Relaxed point defects in Bi2Mg4O9 (P-3c1)

Each is one defect in a periodic cell, named by the atoms that it adds and removes. Nearby atoms may have rearranged, and its site needn't be the most stable one. Unless it was free, the lattice is the bulk crystal's, which may come from another functional.

Bi in place of one Mg atom (Bi17Mg31O72, charge +3), loosely relaxed in r2SCAN:
120
Lattice="10.5745 0 0 5.2873 9.1578 0 0 0 14.2291" pbc="T T T"
Mg 5.288 3.05 0.239
Bi 10.575 3.052 0.202
Mg 7.931 7.633 0.239
Mg 13.215 7.63 0.239
O 3.386 0.143 1.198
O 8.696 0.158 1.173
O 1.067 1.528 1.154
O 6.362 1.574 1.2
O 3.445 2.873 1.172
O 8.725 2.894 1.157
O 6.014 4.714 1.212
O 11.36 4.737 1.156
O 9.007 6.126 1.173
O 3.721 6.172 1.212
O 6.128 7.428 1.212
O 11.399 7.438 1.199
Bi 5.287 0 2.017
Bi 2.74 4.586 2.066
Bi 7.877 4.659 2.068
Bi 5.245 9.07 2.067
Mg 2.674 1.515 2.716
Mg 7.906 1.504 2.716
Mg 5.287 6.104 2.729
Mg 10.568 6.137 2.716
O 1.553 0.005 3.546
O 9.79 1.36 3.531
O 1.858 3.219 3.531
O 7.16 3.229 3.547
O 9.502 4.578 3.531
O 12.436 5.921 3.547
O 4.516 1.368 3.559
O 4.245 4.578 3.602
O 7.13 5.965 3.602
O 4.486 7.77 3.602
O 9.774 7.805 3.56
O 12.145 9.14 3.559
Mg 5.301 3.043 4.477
Mg 10.574 3.052 4.462
Mg 7.931 7.646 4.478
Mg 13.204 7.624 4.478
Bi 10.574 9.156 5.136
Bi 10.571 0.01 5.165
Bi 7.941 4.575 5.164
Bi 13.209 4.571 5.165
O 6.122 1.711 5.923
O 11.414 1.726 5.916
O 3.708 2.996 5.93
O 9.006 2.988 5.916
O 6.04 4.434 5.933
O 11.303 4.441 5.917
O 8.768 6.291 5.93
O 14.04 6.287 5.932
O 6.356 7.591 5.933
O 11.64 7.578 5.923
O 8.674 9.023 5.923
O 13.959 9.025 5.93
Mg 2.648 1.523 6.883
Mg 7.926 1.524 6.883
Mg 5.287 6.105 6.872
Mg 10.575 6.11 6.883
Mg 10.574 3.052 7.35
Mg 5.29 3.045 7.356
Mg 7.934 7.637 7.356
Mg 13.21 7.632 7.357
O 1.897 0.143 8.295
O 7.188 0.137 8.304
O 4.218 1.579 8.304
O 9.512 1.581 8.314
O 1.805 2.869 8.314
O 7.105 2.864 8.295
O 4.546 4.713 8.297
O 9.83 4.709 8.313
O 6.862 6.161 8.298
O 12.145 6.151 8.295
O 4.451 7.443 8.298
O 9.741 7.443 8.304
Bi 5.287 0 9.085
Bi 2.648 4.587 9.077
Bi 7.922 4.581 9.075
Bi 5.29 9.15 9.075
Mg 2.652 1.518 9.762
Mg 7.919 1.522 9.762
Mg 5.287 6.105 9.754
Mg 10.576 6.117 9.762
O 3.714 0.002 10.663
O 9.015 0.013 10.687
O 0.796 1.342 10.672
O 6.075 1.361 10.663
O 3.412 3.222 10.686
O 8.694 3.218 10.673
O 6.335 4.57 10.652
O 11.657 4.598 10.673
O 8.72 5.923 10.686
O 14.008 5.966 10.651
O 6.092 7.78 10.651
O 11.358 7.795 10.663
Mg 10.573 3.052 11.336
Mg 5.275 3.034 11.544
Mg 7.953 7.631 11.544
Mg 13.207 7.651 11.544
Bi 5.287 -0.001 12.191
Bi 2.683 4.634 12.179
Bi 7.864 4.585 12.181
Bi 5.314 9.097 12.181
O 4.495 1.711 13.038
O 9.699 1.72 13.019
O 12.166 2.96 13.018
O 9.858 4.477 13.02
O 9.487 7.616 13.038
O 12.452 8.987 13.038
O 6.869 3.013 13.054
O 4.534 4.442 13.053
O 7.103 6.285 13.054
O 12.392 6.279 13.054
O 14.797 7.589 13.053
O 7.173 9.022 13.053
Mg 2.747 1.469 13.973
Mg 7.83 1.466 13.974
Mg 5.287 6.105 14.01
Mg 10.571 6.223 13.974

Bi in place of one Mg atom (Bi17Mg31O72, charge +1), loosely relaxed in r2SCAN:
120
Lattice="10.5745 0 0 5.2873 9.1578 0 0 0 14.2291" pbc="T T T"
Mg 5.282 3.053 0.231
Mg 7.933 7.625 0.23
Mg 13.221 7.636 0.23
Bi 10.572 3.051 0.362
O 3.411 0.118 1.186
O 8.707 0.16 1.171
O 1.185 1.346 1.199
O 6.333 1.568 1.19
O 3.442 2.879 1.172
O 8.499 2.88 1.194
O 5.97 4.714 1.22
O 11.464 4.926 1.198
O 9.004 6.113 1.169
O 3.741 6.209 1.219
O 6.149 7.394 1.219
O 11.41 7.475 1.182
Bi 5.289 0 2.01
Bi 2.744 4.617 2.048
Bi 5.272 9.054 2.049
Bi 7.846 4.643 2.051
Mg 2.66 1.495 2.692
Mg 7.897 1.527 2.693
Mg 5.287 6.105 2.712
Mg 10.594 6.132 2.69
O 9.797 1.358 3.527
O 12.433 3.226 3.528
O 9.497 4.571 3.525
O 4.5 1.367 3.573
O 7.13 3.234 3.594
O 4.247 4.584 3.605
O 12.456 5.943 3.593
O 7.125 5.964 3.603
O 4.49 7.767 3.604
O 9.785 7.792 3.57
O 6.851 9.135 3.593
O 12.152 9.155 3.572
Mg 5.287 3.044 4.488
Mg 10.575 3.052 4.457
Mg 7.939 7.635 4.486
Mg 13.211 7.635 4.487
Bi 7.934 4.566 5.149
Bi 10.574 9.157 5.123
Bi 0.009 0.008 5.151
Bi 13.204 4.582 5.152
O 6.111 1.708 5.938
O 11.415 1.727 5.92
O 3.703 3.006 5.935
O 9.007 2.987 5.92
O 11.301 4.442 5.92
O 8.764 6.282 5.932
O 11.642 7.589 5.938
O 8.682 9.016 5.936
O 13.969 9.025 5.933
O 6.04 4.439 5.95
O 14.044 6.285 5.95
O 6.353 7.588 5.95
Mg 2.648 1.523 6.882
Mg 7.926 1.524 6.882
Mg 5.287 6.105 6.882
Mg 10.575 6.11 6.882
Mg 10.574 3.052 7.349
Mg 5.288 3.051 7.361
Mg 7.931 7.633 7.36
Mg 13.215 7.63 7.361
O 1.897 0.141 8.293
O 7.186 0.138 8.299
O 4.218 1.576 8.299
O 9.51 1.574 8.295
O 1.812 2.87 8.297
O 7.104 2.865 8.293
O 4.544 4.716 8.298
O 9.826 4.714 8.296
O 6.862 6.157 8.296
O 12.147 6.151 8.294
O 4.455 7.443 8.296
O 9.743 7.445 8.299
Bi 5.287 0 9.092
Bi 2.647 4.583 9.09
Bi 7.925 4.581 9.089
Bi 5.288 9.153 9.088
Mg 2.646 1.527 9.764
Mg 7.929 1.523 9.764
Mg 5.286 6.105 9.762
Mg 10.571 6.107 9.764
O 3.712 0.004 10.656
O 0.786 1.352 10.652
O 6.076 1.362 10.656
O 3.438 3.222 10.654
O 8.707 3.221 10.651
O 6.344 4.578 10.652
O 11.653 4.584 10.653
O 8.707 5.946 10.653
O 14.008 5.953 10.652
O 6.081 7.786 10.652
O 11.358 7.792 10.656
O 14.289 9.147 10.653
Mg 10.573 3.052 11.444
Mg 5.287 3.047 11.546
Mg 7.935 7.635 11.546
Mg 13.213 7.634 11.546
Bi 2.668 4.598 12.193
Bi 7.901 4.592 12.193
Bi 5.289 9.126 12.194
Bi 10.573 9.157 12.195
O 4.484 1.709 13.028
O 9.674 1.689 12.966
O 6.854 3.018 13.021
O 12.202 2.956 12.971
O 4.538 4.447 13.046
O 9.843 4.512 12.965
O 7.096 6.286 13.045
O 12.403 6.291 13.022
O 9.494 7.606 13.026
O 14.799 7.582 13.045
O 7.177 9.009 13.021
O 12.457 8.999 13.026
Mg 2.721 1.464 13.967
Mg 7.838 1.49 13.965
Mg 5.287 6.106 14.01
Mg 10.589 6.203 13.965
